Relaxed structures: In0.25Al0.75N/In0.1875Al0.375Ga0.4375N on ZnO(0001)

Each layer is strained to the substrate's lattice, and an alloy is one quasirandom cell.

A superlattice of the two layers (Al26Ga12In10N48), relaxed in r2SCAN:
96
Lattice="6.456 0 0 -3.228 5.5911 0 0 0 31.087" pbc="T T T"
N 1.791 0.879 0.587
N 0.033 3.898 0.617
N 3.244 3.722 0.687
N 4.725 0.876 0.773
In 0.056 1.877 1.246
Al -1.59 4.692 1.213
Al 3.235 1.861 1.322
Al 1.638 4.675 1.286
N -1.714 4.753 3.111
N 1.74 4.721 3.188
N 3.223 1.863 3.266
N 0.032 1.735 3.352
Al 4.876 0.927 3.827
Al 3.265 3.761 3.778
Al 1.605 0.903 3.882
In -0.017 3.754 3.909
N 4.985 0.997 5.709
N 3.399 3.814 5.659
N 1.504 0.839 5.816
N -0.115 3.649 6.048
In 3.242 1.876 6.45
Al 0 1.825 6.501
Al -1.63 4.656 6.512
In 1.676 4.661 6.515
N -1.655 4.649 8.444
N -0.016 1.832 8.472
N 3.219 1.869 8.596
N 1.62 4.646 8.649
Al 1.613 0.905 9.063
Al 4.815 0.921 9.11
Al -0.032 3.729 9.056
Al 3.229 3.717 9.144
N 1.728 0.849 10.942
N 4.696 0.867 10.972
N 3.222 3.71 11.039
N -0.032 3.862 10.966
In -0.01 1.84 11.61
Al 3.211 1.838 11.611
Al -1.64 4.671 11.59
Al 1.601 4.672 11.564
N -1.763 4.738 13.479
N 1.72 4.736 13.467
N 3.208 1.851 13.556
N -0.023 1.71 13.724
Al 3.205 3.739 14.115
Al 1.601 0.907 14.185
Al 4.814 0.903 14.197
In -0.022 3.763 14.179
N 3.179 3.707 16.044
N 1.646 0.92 16.084
N 4.781 0.886 16.127
N 0.013 3.747 16.291
Ga 0.005 1.839 16.728
Al 3.198 1.873 16.671
Al 1.623 4.632 16.736
Ga -1.656 4.651 16.761
N 3.121 1.939 18.556
N 1.636 4.548 18.613
N 0.09 1.906 18.692
N -1.64 4.654 18.722
Ga 1.641 0.938 19.306
In 4.797 0.93 19.313
Ga 0.012 3.746 19.301
Ga 3.208 3.709 19.348
N 1.759 0.874 21.263
N 3.223 3.717 21.35
N 0.004 3.882 21.293
N 4.7 0.872 21.432
Al -1.618 4.685 21.889
Al 1.617 4.669 21.934
In 0.021 1.862 21.951
Al 3.213 1.859 21.976
N 1.705 4.712 23.818
N -1.716 4.772 23.8
N 3.176 1.847 23.907
N 0.027 1.741 24.077
Ga 3.228 3.747 24.51
Al 1.615 0.916 24.564
Ga 4.823 0.913 24.576
In -0.021 3.772 24.571
N 1.67 0.928 26.477
N 3.208 3.717 26.499
N 4.808 0.9 26.578
N 0.038 3.759 26.688
Ga 0.035 1.852 27.141
Al 3.22 1.879 27.092
Al 1.645 4.642 27.156
Ga -1.626 4.665 27.178
N 3.144 1.945 28.975
N 1.66 4.556 29.031
N 0.114 1.915 29.11
N -1.615 4.663 29.139
Ga 1.667 0.946 29.723
In 4.819 0.936 29.734
Ga 0.039 3.758 29.719
Ga 3.231 3.716 29.767

A superlattice of the two layers (Al26Ga10In12N48), relaxed in r2SCAN:
96
Lattice="6.456 0 0 -3.228 5.5911 0 0 0 31.087" pbc="T T T"
N -1.711 4.758 0.514
N 1.744 4.724 0.592
N 3.226 1.866 0.67
N 0.037 1.739 0.75
Al 4.881 0.932 1.218
Al 3.27 3.765 1.172
Al 1.608 0.907 1.278
In -0.014 3.758 1.301
N 3.412 3.82 3.043
N 4.996 1.005 3.093
N 1.513 0.844 3.202
N -0.104 3.656 3.434
In 3.253 1.883 3.823
Al 0.01 1.831 3.88
Al -1.62 4.662 3.89
In 1.689 4.668 3.887
N -0.003 1.84 5.84
N -1.643 4.656 5.812
N 3.235 1.878 5.96
N 1.636 4.656 6.013
Al 1.63 0.914 6.417
Al -0.016 3.74 6.409
Al 4.827 0.929 6.476
Al 3.241 3.724 6.507
N 1.751 0.859 8.283
N 4.712 0.875 8.336
N -0.012 3.877 8.306
N 3.236 3.718 8.399
In 0.017 1.858 8.93
Al -1.615 4.684 8.921
Al 1.611 4.679 8.92
Al 3.223 1.843 8.968
N 1.724 4.737 10.826
N -1.729 4.754 10.791
N 3.217 1.855 10.915
N 0.012 1.732 11.024
Al 3.246 3.762 11.418
Al 1.594 0.901 11.533
Al 4.858 0.926 11.502
In -0.025 3.762 11.546
N 3.382 3.82 13.296
N 4.97 0.994 13.385
N 1.495 0.836 13.45
N -0.135 3.658 13.669
Al 0.008 1.84 14.116
In 3.216 1.887 14.081
Al -1.644 4.658 14.145
In 1.657 4.643 14.159
N 0.086 1.898 16.043
N -1.658 4.65 16.088
N 3.114 1.937 16.199
N 1.616 4.541 16.269
Ga 1.602 0.916 16.775
In 4.831 0.951 16.836
Ga -0.035 3.72 16.769
Ga 3.226 3.721 16.882
N 1.723 0.852 18.736
N -0.034 3.861 18.767
N 4.69 0.866 18.94
N 3.218 3.713 18.862
Al 3.189 1.844 19.446
Al -1.638 4.673 19.388
Al 1.592 4.655 19.399
In 0.008 1.853 19.454
N 1.684 4.697 21.282
N -1.731 4.764 21.285
N 3.153 1.834 21.374
N 0.01 1.73 21.565
Al 1.599 0.906 22.039
Ga 4.802 0.899 22.034
Ga 3.209 3.734 21.969
In -0.037 3.763 22.04
N 1.658 0.919 23.939
N 3.195 3.707 23.949
N 4.793 0.889 24.031
N 0.025 3.749 24.148
Al 3.208 1.871 24.538
Ga 0.021 1.842 24.59
Al 1.633 4.633 24.601
Ga -1.64 4.655 24.623
N 3.136 1.942 26.413
N 1.653 4.55 26.469
N 0.105 1.91 26.551
N -1.624 4.657 26.576
Ga 0.031 3.754 27.146
Ga 1.661 0.941 27.151
In 4.81 0.931 27.161
Ga 3.223 3.711 27.197
N 1.792 0.879 29.094
N 0.032 3.9 29.124
N 3.242 3.721 29.194
N 4.723 0.876 29.28
In 0.055 1.878 29.738
Al -1.591 4.693 29.712
Al 3.234 1.862 29.823
Al 1.638 4.675 29.785
